Relaxed point defects in ErZnGa (P63mc)

Each is one defect in a periodic cell, named by the atoms that it adds and removes. Nearby atoms may have rearranged, and its site needn't be the most stable one. Unless it was free, the lattice is the bulk crystal's, which may come from another functional.

One Er vacancy (Er15Ga16Zn16), relaxed in r2SCAN:
47
Lattice="0 -7.5354 -7.0542 -8.7011 0 7.0542 -17.4022 15.0708 14.1084" pbc="T T T"
Ga -2.197 -6.263 -5.048
Zn -4.338 -2.503 -2.05
Ga -4.343 -5.018 -1.55
Er -6.528 -3.772 -0.009
Zn -8.701 -5.142 1.365
Zn -6.524 -1.26 1.473
Ga -8.701 -2.52 1.959
Ga -10.866 1.251 1.999
Ga -6.536 1.251 1.999
Er -10.854 -3.755 3.518
Er -4.356 -0.001 3.521
Er -8.701 -0.009 3.599
Zn -10.884 1.263 5.023
Zn -6.518 1.263 5.023
Zn -13.065 5.033 5.004
Zn -8.701 5.024 5.021
Ga -15.225 -1.256 5.522
Ga -13.06 2.517 5.504
Ga -10.82 -1.219 5.59
Ga -8.701 2.447 5.585
Er -13.048 0.004 7.046
Er -15.217 3.774 7.047
Er -10.874 3.763 7.045
Zn -15.328 6.343 8.419
Zn -17.402 2.502 8.533
Zn -10.878 6.275 8.527
Zn -13.059 2.52 8.562
Ga -17.402 5.002 9.04
Ga -13.074 5.039 9.042
Ga -15.205 8.807 9.061
Er -17.402 7.533 10.486
Er -19.558 3.769 10.575
Er -15.247 3.769 10.575
Er -13.046 7.534 10.575
Zn -19.571 8.79 12.041
Zn -15.234 8.79 12.041
Zn -17.402 12.551 12.109
Ga -23.984 6.316 12.644
Ga -19.579 6.279 12.576
Ga -17.402 10.036 12.58
Er -21.756 7.539 14.1
Er -17.402 7.532 14.098
Er -19.587 11.309 14.102
Zn -19.476 13.878 15.473
Zn -21.746 10.055 15.616
Ga -21.73 12.574 16.096
Er -23.95 11.316 17.626

One Zn vacancy (Er16Ga16Zn15), relaxed in r2SCAN:
47
Lattice="0 -7.5354 -7.0542 -8.7011 0 7.0542 -17.4022 15.0708 14.1084" pbc="T T T"
Ga -2.186 -6.282 -5.061
Er -2.15 -3.782 -3.536
Zn -4.339 -2.518 -2.034
Ga -4.376 -5.012 -1.507
Er -8.701 -7.345 0.045
Er -6.691 -3.858 0.044
Zn -6.532 -1.269 1.468
Ga -8.701 -2.503 1.989
Ga -10.887 1.261 1.981
Ga -6.515 1.261 1.981
Er -13.039 -0.019 3.523
Er -8.701 0.011 3.51
Zn -10.881 1.265 4.972
Zn -6.521 1.265 4.972
Zn -13.063 5.017 5.02
Zn -8.701 5.044 4.956
Ga -8.701 2.52 5.345
Ga -15.223 -1.288 5.545
Ga -10.849 -1.238 5.55
Ga -13.026 2.523 5.548
Er -13.054 0 7.048
Er -15.22 3.77 7.049
Er -10.712 3.677 7.098
Er -8.701 7.529 7.05
Zn -17.402 2.516 8.531
Zn -13.03 2.511 8.521
Zn -15.23 6.295 8.517
Zn -10.87 6.266 8.522
Ga -13.032 5.016 9.04
Ga -17.402 5.054 9.035
Ga -15.217 8.788 9.048
Er -19.589 3.782 10.554
Er -15.216 3.782 10.554
Er -17.402 7.578 10.564
Er -15.252 11.289 10.573
Zn -19.591 8.786 12.071
Zn -15.213 8.786 12.071
Zn -17.402 12.572 12.074
Ga -19.581 6.248 12.6
Ga -23.955 6.297 12.604
Ga -17.402 10.045 12.593
Er -21.751 7.535 14.102
Er -19.584 11.305 14.103
Zn -21.775 10.046 15.575
Zn -19.575 13.83 15.572
Ga -21.773 12.551 16.095
Er -21.766 15.052 17.631

One Ga vacancy (Er16Ga15Zn16), relaxed in r2SCAN:
47
Lattice="0 -7.5354 -7.0542 -8.7011 0 7.0542 -17.4022 15.0708 14.1084" pbc="T T T"
Ga -2.175 -6.278 -5.059
Er -2.165 -3.77 -3.525
Zn -4.335 -2.508 -2.021
Ga -4.333 -5.021 -1.523
Er -6.527 -3.771 -0.004
Er -4.351 0.006 0.007
Er 0 0 0.001
Zn -8.701 -5.03 1.47
Zn -6.547 -1.252 1.466
Ga -8.701 -2.519 1.978
Ga -10.879 1.262 1.998
Ga -6.523 1.262 1.998
Er -8.701 -0.035 3.534
Er -4.353 -0.008 3.519
Zn -10.879 1.258 5.028
Zn -6.523 1.258 5.028
Zn -13.067 5.027 5.034
Zn -8.701 5.034 5.046
Ga -10.874 -1.266 5.538
Ga -15.232 -1.243 5.536
Ga -13.069 2.515 5.531
Ga -8.701 2.512 5.505
Er -15.315 3.719 7.033
Er -10.875 3.764 7.05
Er -13.051 7.541 7.061
Zn -13.06 2.525 8.533
Zn -15.22 6.263 8.529
Zn -10.855 6.283 8.52
Zn -17.402 2.515 8.843
Ga -13.039 5.025 9.048
Ga -15.227 8.792 9.05
Ga -17.402 5.033 9.052
Er -19.603 3.791 10.599
Er -15.201 3.791 10.599
Er -17.402 7.542 10.581
Er -13.049 7.528 10.574
Er -15.237 11.301 10.584
Zn -19.574 8.792 12.086
Zn -15.23 8.792 12.086
Zn -17.402 12.543 12.117
Ga -23.93 6.269 12.593
Ga -19.572 6.292 12.59
Er -17.402 7.647 14.089
Er -19.489 11.254 14.087
Zn -21.745 10.06 15.587
Zn -19.584 13.799 15.584
Ga -21.765 12.56 16.103
